Relaxed structures: amorphous Co54Ni26B20

A learned potential made each cell by melting and quenching, and DFT then relaxed it at 0 K.

A cell of the glass, with its volume free (20 B, 54 Co and 26 Ni atoms), relaxed in r2SCAN:
100
Lattice="9.9206 0 0 0 9.9206 0 0 0 9.9206" pbc="T T T"
Co 0.586 0.158 0.201
Co 0.156 6.799 0.336
Ni 7.519 3.639 0.407
Co 8.06 8.061 0.843
Co 4.297 8.746 0.993
Ni 1.765 2.184 1.14
B 8.778 0.06 1.34
Ni 7.273 1.355 1.303
Co 1.361 4.645 1.324
Ni 5.913 6.882 1.33
B 9.442 3.5 1.415
B 6.68 5.092 1.409
Co 2.545 7.128 1.371
Co 3.868 5.178 1.625
Co 2.367 9.771 1.699
Ni 4.708 1.245 1.786
Co 8.768 5.403 1.864
B 0.793 6.514 2.131
Co 5.576 3.455 2.173
Ni 0.125 8.546 2.157
Co 6.276 9.173 2.163
Ni 9.673 1.608 2.294
B 2.989 1.441 2.846
Co 7.839 3.302 2.872
Co 2.6 3.379 3.032
Co 7.722 7.429 3.135
Co 4.421 7.193 3.173
Co 2.222 5.652 3.35
Ni 6.602 5.342 3.428
Co 8.288 9.75 3.374
Co 0.261 3.875 3.491
Co 4.132 9.647 3.508
B 2.087 0.133 3.626
Ni 1.967 8.073 3.551
Ni 6.422 1.325 3.712
B 1.007 1.969 3.808
Co 9.91 6.516 3.808
B 8.555 5.185 3.866
Co 4.343 4.834 3.954
Co 4.484 2.456 4.076
B 9.592 8.361 4.154
B 6.266 3.396 4.381
Co 8.73 1.852 4.522
Co 6.3 8.726 4.662
Co 0.524 0.18 4.77
Co 2.595 1.536 4.968
B 4.382 8.254 4.979
B 7.42 0.452 5.281
Ni 8.094 3.983 5.315
Co 3.078 6.62 5.271
Co 2.486 4.169 5.379
Co 5.411 6.461 5.385
Co 7.823 6.472 5.423
Co 2.696 9.104 5.541
Ni 4.817 0.549 5.682
Co 0.26 5.161 5.716
Ni 0.818 7.583 5.742
Co 0.606 2.658 5.815
Ni 8.536 8.777 5.76
Ni 6.766 2.139 6.08
Ni 4.971 3.783 6.076
B 6.596 4.916 6.115
B 1.36 0.825 6.476
B 6.754 7.881 6.528
B 1.912 5.857 6.737
Co 9.003 0.981 6.904
Ni 4.822 8.343 7.004
Co 2.999 2.579 7.116
Ni 6.796 9.803 7.201
Co 8.45 5.371 7.41
Ni 3.716 5.27 7.499
Ni 2.638 7.551 7.47
Ni 2.98 0.141 7.56
Co 9.034 3.164 7.597
Co 6.124 6.26 7.625
Co 0.553 9.188 7.566
Co 5.029 1.618 7.744
Co 1.326 4.17 7.692
Co 6.588 3.911 7.948
Co 0.403 6.659 7.904
Co 8.248 7.761 7.946
B 4.571 3.574 8.166
Co 1.166 1.73 8.292
Co 7.32 1.845 8.615
B 4.107 8.971 8.841
Co 6.237 8.11 9.14
B 9.799 8.374 9.215
Co 8.312 9.81 9.195
Co 2.101 5.797 9.281
Co 4.169 6.955 9.324
Ni 9.577 4.633 9.457
Co 2.117 8.508 9.49
Co 5.744 0.308 9.621
B 1.159 3.384 9.58
Ni 3.147 3.631 9.573
Ni 7.551 5.999 9.628
Co 3.405 1.021 9.667
Ni 5.343 4.966 9.681
Co 9.346 2.148 9.829
Ni 5.348 2.617 9.864

A cell of the glass, with its volume free (20 B, 54 Co and 26 Ni atoms), relaxed in r2SCAN:
100
Lattice="9.9232 0 0 0 9.9232 0 0 0 9.9232" pbc="T T T"
Co 0.002 7.035 0.125
Co 6.837 8.655 0.097
Co 3.023 4.62 0.185
Co 7.526 6.402 0.214
B 5.401 7.28 0.34
Ni 2.108 8.497 0.341
Co 3.3 1.001 0.543
Ni 5.776 1.037 0.502
B 2.058 6.436 0.473
Ni 0.847 0.933 0.649
Co 5.356 5.288 0.632
B 0.016 2.813 0.799
Co 0.689 4.913 0.795
Co 8.248 4.07 0.882
Co 4.616 8.886 1.334
B 4.125 2.549 1.419
B 8.211 7.987 1.49
Co 1.98 2.912 1.554
Co 6.023 3.179 1.75
B 7.008 5.246 1.832
Co 8.443 1.777 1.857
Co 3.641 6.569 1.903
Co 9.768 9.149 2.113
Co 1.209 7.174 2.174
Co 6.295 7.295 2.177
Ni 7.117 9.688 2.221
Co 8.939 6.083 2.265
Co 3.811 4.209 2.418
Co 2.503 9.701 2.385
Co 4.735 0.862 2.643
Co 9.907 3.618 2.71
Ni 0.714 1.283 3.101
Co 1.742 5.016 3.167
Ni 5.709 5.294 3.233
Ni 7.687 4.017 3.291
Co 2.965 2.087 3.462
Co 4.022 8.081 3.611
Ni 6.689 1.751 3.681
Co 8.088 7.857 3.708
B 2.325 6.958 3.815
Co 8.714 0.06 4.145
Co 1.164 8.877 4.051
Ni 8.895 2.314 4.347
Co 0.318 6.678 4.336
Ni 4.954 3.407 4.4
B 2.983 3.901 4.419
Ni 5.902 9.425 4.361
B 4.827 1.32 4.64
B 7.327 5.474 4.622
Co 3.805 5.797 4.554
Ni 3.29 0.03 4.759
Ni 5.979 7.023 4.786
Ni 1.164 3.089 4.926
Co 9.214 4.715 5.145
B 8.396 6.75 5.336
B 5.681 5.122 5.353
Ni 0.879 0.796 5.562
Co 7.169 3.487 5.608
Co 1.868 5.219 5.723
Ni 2.23 7.564 5.801
Co 9.588 8.501 5.822
Co 7.234 0.881 5.857
B 5.66 2.274 5.904
Co 3.333 2.401 5.863
Co 7.197 8.406 6.18
Co 4.652 8.29 6.402
Co 4.806 0.683 6.645
Co 9.099 2.195 6.604
Co 7.271 5.742 6.676
Co 9.877 6.381 6.774
B 1.587 2.325 6.878
Ni 5.194 4.01 6.926
Co 3.932 6.1 6.918
Ni 2.484 9.665 6.976
Co 0.488 4.046 7.194
B 8.227 4.009 7.243
Ni 8.704 9.914 7.458
Co 2.912 4.023 7.655
B 2.93 7.8 7.724
Co 6.642 2.186 7.81
Co 0.813 8.337 8.025
Co 6.428 9.579 7.994
Co 0.639 1.065 8.133
Ni 3.094 1.672 8.191
Ni 8.296 7.595 8.161
Ni 5.898 6.986 8.286
Co 1.633 5.971 8.368
B 4.994 1.145 8.603
B 4.597 5.032 8.606
Co 6.79 4.508 8.746
Co 9.12 5.294 8.753
Ni 4.095 9.213 8.81
Co 8.873 2.881 8.888
B 2.102 0.054 9.005
Co 1.36 3.111 9.177
Ni 3.725 6.82 9.305
Co 4.816 3.044 9.399
Ni 7.891 0.946 9.562
Ni 9.31 9.166 9.76
B 6.9 2.742 9.873

A cell of the glass, with its volume free (20 B, 54 Co and 26 Ni atoms), relaxed in r2SCAN:
100
Lattice="9.9133 0 0 0 9.9133 0 0 0 9.9133" pbc="T T T"
Ni 0.135 2.989 0.009
Co 7.646 4.039 0.032
Ni 6.704 6.496 0.026
Ni 3.97 0.134 0.145
B 4.103 8.086 0.283
Co 9.912 9.378 0.297
B 9.689 4.907 0.476
Co 2.45 6.461 0.712
Ni 8.366 1.677 1.046
B 8.394 5.958 0.954
B 0.384 1.285 1.125
Co 5.924 1.31 1.082
Ni 3.438 2.477 1.081
Co 5.693 4.47 1.336
Co 5.951 8.528 1.433
Co 1.655 4.229 1.487
Co 4.61 6.506 1.53
Co 8.365 8.013 1.462
B 7.003 3.019 1.784
B 3.708 4.466 1.911
Ni 1.256 8.203 1.878
Ni 2.025 0.574 2.032
B 7.409 0.042 2.111
B 4.158 0.857 2.051
Co 8.828 4.068 2.167
Co 0.295 6.099 2.165
Co 3.653 8.729 2.229
Ni 6.966 6.252 2.456
Co 9.423 0.039 2.757
Co 0.448 2.398 2.799
Co 5.151 2.662 2.945
Co 2.564 6.291 3.17
Ni 7.73 1.849 3.28
Co 5.63 0.196 3.432
Co 2.99 3.489 3.575
Co 4.807 5.182 3.567
Co 7.325 8.37 3.606
Co 6.933 4.12 3.653
Co 5.028 7.535 3.676
Co 9.591 7.768 3.661
B 1.278 0.7 3.938
Co 3.366 1.218 3.903
Co 0.963 4.563 3.928
Ni 8.806 5.607 4.003
Co 2.109 8.717 4
B 9.488 1.319 4.401
B 6.179 1.873 4.521
B 4.162 9.346 4.673
Co 6.861 6.357 4.891
Co 7.692 0.264 4.997
Co 8.993 3.346 4.966
Ni 1.27 2.327 5.082
Co 1.022 6.723 5.248
Co 2.99 5.103 5.284
Ni 0.253 9.369 5.325
Ni 5.291 3.562 5.364
B 7.262 4.351 5.615
Co 3.462 7.699 5.588
Ni 5.807 8.561 5.778
Co 2.577 0.284 5.883
Ni 5.025 0.986 5.862
Co 4.975 5.995 5.911
Ni 8.322 7.926 5.966
Ni 3.223 2.795 6.163
Co 7.133 2.319 6.288
Ni 9.318 1.357 6.441
Co 0.964 4.557 6.386
Co 8.711 5.577 6.368
B 1.82 8.299 6.471
B 4.782 7.562 7.176
B 9.264 9.257 7.204
B 5.292 2.631 7.253
Ni 7.376 9.837 7.302
Co 2.582 6.282 7.397
Ni 6.656 6.747 7.441
Ni 0.36 7.358 7.499
Ni 1.232 2.417 7.639
Co 9.008 3.485 7.599
Co 6.769 4.328 7.605
Ni 4.385 4.437 7.554
B 2.496 4.018 7.729
Ni 3.624 9.082 7.715
Co 1.176 9.768 7.71
Co 5.49 0.833 8.306
Co 3.516 1.927 8.311
Co 7.359 2.094 8.645
Co 8.657 5.709 8.632
Co 9.321 1.013 8.732
Co 8.293 8.057 8.668
Co 5.768 8.532 8.817
Ni 1.13 4.969 8.88
Co 4.393 6.643 8.863
B 5.522 5.028 9.236
Ni 5.349 3.025 9.361
B 2.099 3.147 9.426
Co 2.11 8.418 9.45
Co 1.751 1.088 9.616
Co 3.503 4.57 9.781
Co 7.396 9.795 9.832
Co 0.176 7.024 9.91

A cell of the glass, with its volume free (20 B, 54 Co and 26 Ni atoms), relaxed in r2SCAN:
100
Lattice="9.9074 0 0 0 9.9074 0 0 0 9.9074" pbc="T T T"
Co 3.296 7.71 0.346
Co 5.519 8.298 0.292
B 5.352 0.876 0.412
Ni 1.052 6.924 0.417
Co 9.083 2.726 0.52
Co 9.068 5.279 0.534
Ni 6.699 6.253 0.536
B 4.654 6.22 0.647
Ni 1.205 4.124 0.678
Co 3.114 2.14 0.871
Co 7.147 3.966 1.042
Co 7.198 9.859 0.981
Ni 1.952 9.55 1.331
Co 8.744 7.773 1.386
Ni 2.834 5.616 1.454
Co 9.477 0.276 1.566
Ni 5.315 2.422 1.705
Co 4.426 9.541 1.923
Co 1.005 2.112 2.035
Co 5.2 4.845 2.145
B 2.142 7.471 2.131
Co 7.878 1.882 2.393
Ni 6.554 7.856 2.394
Ni 7.836 5.804 2.531
Ni 4.291 7.07 2.515
Co 0.364 6.077 2.571
Co 9.482 3.881 2.67
Co 2.603 3.805 2.809
B 1.358 0.423 3.142
Co 5.995 0.603 3.134
Co 3.166 1.377 3.109
Co 0.534 8.461 3.115
Co 6.894 3.726 3.394
Co 8.014 9.348 3.412
B 8.734 7.341 3.529
Co 2.897 8.862 3.517
B 3.956 5.192 3.682
Co 9.526 1.073 3.944
Ni 2.346 6.417 3.924
Co 4.686 3.129 3.995
B 0.981 4.883 4.122
Co 6.001 5.927 4.055
Co 5.165 8.272 4.262
Co 1.158 2.76 4.364
Co 8.698 3.1 4.736
Ni 8.256 5.354 4.801
Co 4.447 0.519 4.913
Co 7.067 1.502 5.013
B 3.092 2.197 5.015
Co 0.183 6.876 5.045
Ni 1.847 0.46 5.134
Ni 7.496 7.681 5.141
B 6.485 9.482 5.115
Co 2.845 4.301 5.255
Co 4.248 6.284 5.45
Co 9.494 9.219 5.364
Co 6.341 3.799 5.671
Co 3.164 8.346 5.76
Co 0.451 4.421 5.977
B 1.219 8.394 6.198
Co 9.31 1.66 6.402
Co 4.626 2.477 6.394
B 5.767 0.596 6.543
Ni 6.4 5.94 6.501
Co 1.995 6.303 6.511
B 9.043 5.93 6.581
Ni 2.022 2.379 6.718
Ni 5.528 8.268 6.708
Ni 7.685 9.597 6.801
Co 8.268 4.023 6.967
Co 3.742 0.246 7.156
B 7.421 7.555 7.176
B 1.959 4.38 7.252
Co 4.091 4.709 7.287
B 3.787 7.006 7.328
Ni 0.959 0.17 7.411
Co 7.007 2.035 7.385
Co 9.535 7.722 7.381
Ni 2.219 8.107 8.1
Co 0.117 3.066 8.24
Ni 6.249 4.111 8.333
Co 0.465 5.465 8.317
B 2.639 1.382 8.415
Ni 7.923 5.948 8.35
B 4.346 8.425 8.369
Ni 5.938 0.064 8.52
Co 5.259 6.51 8.565
Ni 8.678 0.858 8.778
Ni 4.64 2.175 8.76
Co 2.538 3.389 8.846
Co 2.776 5.792 8.924
B 8.136 3.914 9.037
Ni 7.66 8.296 9.009
B 1.866 9.711 9.169
B 9.207 7.061 9.392
Co 3.744 0.018 9.548
Co 0.075 8.978 9.506
Co 1.013 1.485 9.69
Co 6.889 2.069 9.728
Ni 4.506 4.303 9.904
